Relaxed structures from a DFT study of the etch step (*Si)2(*SiH)SiH + HCl(g) → (*Si)(*SiH)SiHCl + *SiH (HCl breaking the Si-Si back bond; biaxially strained by +2%) on Si(100)-(2×1), with one H on each dimer atom

They can include metastable forms, forms that only their symmetry keeps from distorting, and reference structures, such as a clean host or a free molecule. Many lattices were held, and may come from another functional. Learned potentials proposed many of the starting structures, and made any amorphous part.

A slab (1 Cl, 25 H and 56 Si atoms), relaxed in r2SCAN+rVV10 with the first 32 atoms held:
82
Lattice="11.089 0 0 0 11.089 0 0 0 25" pbc="T T F"
H 0.822 0.822 6.005
H 6.364 0.82 6
H 1.95 1.95 6.005
H 7.497 1.953 6
H 3.594 3.594 6.005
H 9.136 3.592 6
H 4.723 4.723 6.005
H 10.269 4.725 6
H 0.82 6.364 6
H 6.366 6.366 6.005
H 1.953 7.497 6
H 7.495 7.495 6.005
H 3.592 9.136 6
H 9.139 9.139 6.005
H 4.725 10.269 6
H 10.267 10.267 6.005
Si 0 0 6.928
Si 5.545 0 6.928
Si 2.772 2.772 6.928
Si 8.317 2.772 6.928
Si 0 5.545 6.928
Si 5.545 5.545 6.928
Si 2.772 8.317 6.928
Si 8.317 8.317 6.928
Si 4.158 1.386 8.287
Si 9.703 1.386 8.287
Si 1.386 4.158 8.287
Si 6.931 4.158 8.287
Si 4.158 6.931 8.287
Si 9.703 6.931 8.287
Si 1.386 9.703 8.287
Si 6.931 9.703 8.287
Si 8.295 0.023 9.619
Si 5.568 2.749 9.619
Si 11.066 2.795 9.619
Si 8.34 5.521 9.618
Si 2.749 5.569 9.619
Si 0.025 8.294 9.619
Si 5.519 8.34 9.619
Si 2.796 11.065 9.62
Si 1.385 1.383 10.866
Si 4.159 4.159 10.864
Si 6.93 6.931 10.863
Si 9.706 9.704 10.865
Si 6.93 1.385 11.043
Si 9.704 4.159 11.043
Si 1.39 6.934 11.047
Si 4.155 9.7 11.047
Si 8.317 8.317 12.148
Si 2.773 2.771 12.151
Si 5.545 5.545 12.153
Si 0.004 11.084 12.159
Si 8.318 2.771 12.424
Si 0.001 5.549 12.424
Si 2.77 8.319 12.442
Si 5.542 11.086 12.426
Si 9.788 1.3 13.632
Si 4.069 1.468 13.635
Si 1.466 4.07 13.63
Si 6.85 4.244 13.63
Si 4.253 6.85 13.644
Si 9.619 7.02 13.63
Si 7.017 9.616 13.63
Si 1.297 9.788 13.658
Si 2.237 0.539 14.831
Si 0.527 2.244 14.822
Si 5.026 3.292 14.816
Si 3.316 4.996 14.8
Si 7.796 6.071 14.815
Si 6.094 7.782 14.826
Si 10.543 8.85 14.831
Si 8.841 10.561 14.818
H 2.594 0.218 16.244
H 0.17 2.608 16.225
H 5.37 2.948 16.228
H 2.961 5.321 16.223
H 8.154 5.713 16.22
H 5.769 8.132 16.238
H 10.858 8.489 16.241
H 8.479 10.92 16.222
H 2.916 7.102 16.737
Cl 2.785 8.366 16.956

A slab (1 Cl, 25 H and 56 Si atoms), relaxed in r2SCAN+rVV10 with the first 32 atoms held:
82
Lattice="11.089 0 0 0 11.089 0 0 0 25" pbc="T T F"
H 0.822 0.822 6.005
H 6.364 0.82 6
H 1.95 1.95 6.005
H 7.497 1.953 6
H 3.594 3.594 6.005
H 9.136 3.592 6
H 4.723 4.723 6.005
H 10.269 4.725 6
H 0.82 6.364 6
H 6.366 6.366 6.005
H 1.953 7.497 6
H 7.495 7.495 6.005
H 3.592 9.136 6
H 9.139 9.139 6.005
H 4.725 10.269 6
H 10.267 10.267 6.005
Si 0 0 6.928
Si 5.545 0 6.928
Si 2.772 2.772 6.928
Si 8.317 2.772 6.928
Si 0 5.545 6.928
Si 5.545 5.545 6.928
Si 2.772 8.317 6.928
Si 8.317 8.317 6.928
Si 4.158 1.386 8.287
Si 9.703 1.386 8.287
Si 1.386 4.158 8.287
Si 6.931 4.158 8.287
Si 4.158 6.931 8.287
Si 9.703 6.931 8.287
Si 1.386 9.703 8.287
Si 6.931 9.703 8.287
Si 8.293 0.024 9.619
Si 5.567 2.75 9.619
Si 11.066 2.795 9.62
Si 8.342 5.52 9.619
Si 2.748 5.568 9.619
Si 0.024 8.292 9.619
Si 5.522 8.34 9.618
Si 2.795 11.066 9.62
Si 1.388 1.388 10.867
Si 4.156 4.157 10.866
Si 6.932 6.93 10.863
Si 9.703 9.701 10.865
Si 6.932 1.388 11.044
Si 9.706 4.159 11.047
Si 1.382 6.927 11.046
Si 4.157 9.701 11.043
Si 5.545 5.544 12.148
Si 0 0 12.151
Si 2.769 2.776 12.16
Si 8.317 8.315 12.155
Si 5.543 0.001 12.424
Si 8.319 2.774 12.429
Si 0.002 5.541 12.44
Si 2.772 8.311 12.425
Si 9.793 1.302 13.636
Si 4.074 1.472 13.634
Si 6.845 4.245 13.631
Si 4.244 6.84 13.631
Si 9.609 7.009 13.644
Si 7.012 9.617 13.632
Si 1.306 9.79 13.632
Si 1.476 4.073 13.659
Si 2.246 0.528 14.823
Si 0.536 2.232 14.832
Si 5.021 3.299 14.819
Si 3.32 5.01 14.831
Si 7.769 6.079 14.828
Si 6.067 7.789 14.818
Si 10.546 8.862 14.801
Si 8.837 10.567 14.819
H 2.604 0.165 16.227
H 0.178 2.557 16.243
H 5.383 2.941 16.223
H 3.001 5.371 16.24
H 8.097 5.727 16.238
H 5.708 8.148 16.222
H 10.902 8.53 16.224
H 8.491 10.913 16.23
H 10.959 6.762 16.751
Cl 11.082 5.498 16.968

A slab (1 Cl, 25 H and 56 Si atoms), relaxed in r2SCAN+rVV10 with the first 32 atoms held:
82
Lattice="11.089 0 0 0 11.089 0 0 0 25" pbc="T T F"
H 0.822 0.822 6.005
H 6.364 0.82 6
H 1.95 1.95 6.005
H 7.497 1.953 6
H 3.594 3.594 6.005
H 9.136 3.592 6
H 4.723 4.723 6.005
H 10.269 4.725 6
H 0.82 6.364 6
H 6.366 6.366 6.005
H 1.953 7.497 6
H 7.495 7.495 6.005
H 3.592 9.136 6
H 9.139 9.139 6.005
H 4.725 10.269 6
H 10.267 10.267 6.005
Si 0 0 6.928
Si 5.545 0 6.928
Si 2.772 2.772 6.928
Si 8.317 2.772 6.928
Si 0 5.545 6.928
Si 5.545 5.545 6.928
Si 2.772 8.317 6.928
Si 8.317 8.317 6.928
Si 4.158 1.386 8.287
Si 9.703 1.386 8.287
Si 1.386 4.158 8.287
Si 6.931 4.158 8.287
Si 4.158 6.931 8.287
Si 9.703 6.931 8.287
Si 1.386 9.703 8.287
Si 6.931 9.703 8.287
Si 8.294 0.023 9.619
Si 5.568 2.749 9.618
Si 11.066 2.797 9.619
Si 8.341 5.521 9.619
Si 2.747 5.569 9.619
Si 0.023 8.293 9.619
Si 5.522 8.34 9.619
Si 2.796 11.065 9.619
Si 1.386 1.387 10.865
Si 4.156 4.158 10.863
Si 6.933 6.931 10.865
Si 9.701 9.7 10.866
Si 6.932 1.387 11.043
Si 9.706 4.162 11.046
Si 1.383 6.93 11.047
Si 4.157 9.701 11.044
Si 5.543 5.544 12.146
Si 0 -0.001 12.15
Si 2.772 2.773 12.156
Si 8.32 8.312 12.16
Si 8.317 2.777 12.425
Si 11.087 5.548 12.439
Si 2.77 8.315 12.428
Si 5.546 11.087 12.424
Si 9.782 1.298 13.63
Si 4.078 1.471 13.632
Si 1.479 4.08 13.645
Si 6.844 4.248 13.629
Si 4.244 6.842 13.631
Si 7.015 9.616 13.634
Si 1.296 9.786 13.635
Si 9.614 7.015 13.658
Si 2.252 0.522 14.818
Si 0.542 2.225 14.799
Si 5.023 3.299 14.817
Si 3.321 5.009 14.828
Si 7.77 6.077 14.83
Si 6.068 7.788 14.819
Si 10.554 8.855 14.832
Si 8.843 10.56 14.823
H 2.596 0.176 16.229
H 0.186 2.555 16.223
H 5.383 2.941 16.222
H 2.992 5.362 16.238
H 8.089 5.716 16.239
H 5.707 8.145 16.223
H 10.913 8.53 16.243
H 8.487 10.923 16.226
H 0.129 4.329 16.732
Cl 0.01 5.596 16.935

A slab (1 Cl, 25 H and 56 Si atoms), relaxed in r2SCAN+rVV10 with the first 32 atoms held:
82
Lattice="11.089 0 0 0 11.089 0 0 0 25" pbc="T T F"
H 0.822 0.822 6.005
H 6.364 0.82 6
H 1.95 1.95 6.005
H 7.497 1.953 6
H 3.594 3.594 6.005
H 9.136 3.592 6
H 4.723 4.723 6.005
H 10.269 4.725 6
H 0.82 6.364 6
H 6.366 6.366 6.005
H 1.953 7.497 6
H 7.495 7.495 6.005
H 3.592 9.136 6
H 9.139 9.139 6.005
H 4.725 10.269 6
H 10.267 10.267 6.005
Si 0 0 6.928
Si 5.545 0 6.928
Si 2.772 2.772 6.928
Si 8.317 2.772 6.928
Si 0 5.545 6.928
Si 5.545 5.545 6.928
Si 2.772 8.317 6.928
Si 8.317 8.317 6.928
Si 4.158 1.386 8.287
Si 9.703 1.386 8.287
Si 1.386 4.158 8.287
Si 6.931 4.158 8.287
Si 4.158 6.931 8.287
Si 9.703 6.931 8.287
Si 1.386 9.703 8.287
Si 6.931 9.703 8.287
Si 8.293 0.026 9.617
Si 5.565 2.758 9.621
Si 11.073 2.79 9.612
Si 8.314 5.531 9.606
Si 2.753 5.57 9.621
Si 0.036 8.291 9.617
Si 5.519 8.337 9.63
Si 2.801 11.052 9.629
Si 9.716 9.705 10.847
Si 1.401 1.385 10.867
Si 4.166 4.175 10.879
Si 6.917 6.927 10.888
Si 6.923 1.391 11.04
Si 9.672 4.154 10.988
Si 1.394 6.925 11.052
Si 4.157 9.68 11.078
Si 8.325 8.334 12.134
Si 0.017 11.08 12.145
Si 2.781 2.789 12.155
Si 5.547 5.532 12.212
Si 5.536 0.02 12.434
Si 8.337 2.766 12.404
Si 11.022 5.546 12.351
Si 2.778 8.276 12.497
Si 1.32 4.025 13.52
Si 9.797 1.289 13.615
Si 6.908 4.235 13.646
Si 9.629 7.036 13.61
Si 7.061 9.672 13.606
Si 4.066 1.505 13.66
Si 1.311 9.796 13.653
Si 4.327 6.858 13.752
H 2.193 4.908 14.332
Si 2.232 0.553 14.84
Si 0.497 2.236 14.819
Si 7.832 6.102 14.821
Si 6.177 7.869 14.808
Si 10.566 8.853 14.822
Si 8.869 10.573 14.815
Si 5.194 3.186 14.909
Si 4.184 5.252 15.545
H 2.581 0.203 16.248
H 0.127 2.638 16.205
H 5.737 2.62 16.181
H 8.199 5.754 16.224
H 5.832 8.232 16.214
H 10.909 8.48 16.226
H 8.495 10.937 16.213
H 5.281 5.726 16.445
Cl 2.584 5.228 16.87
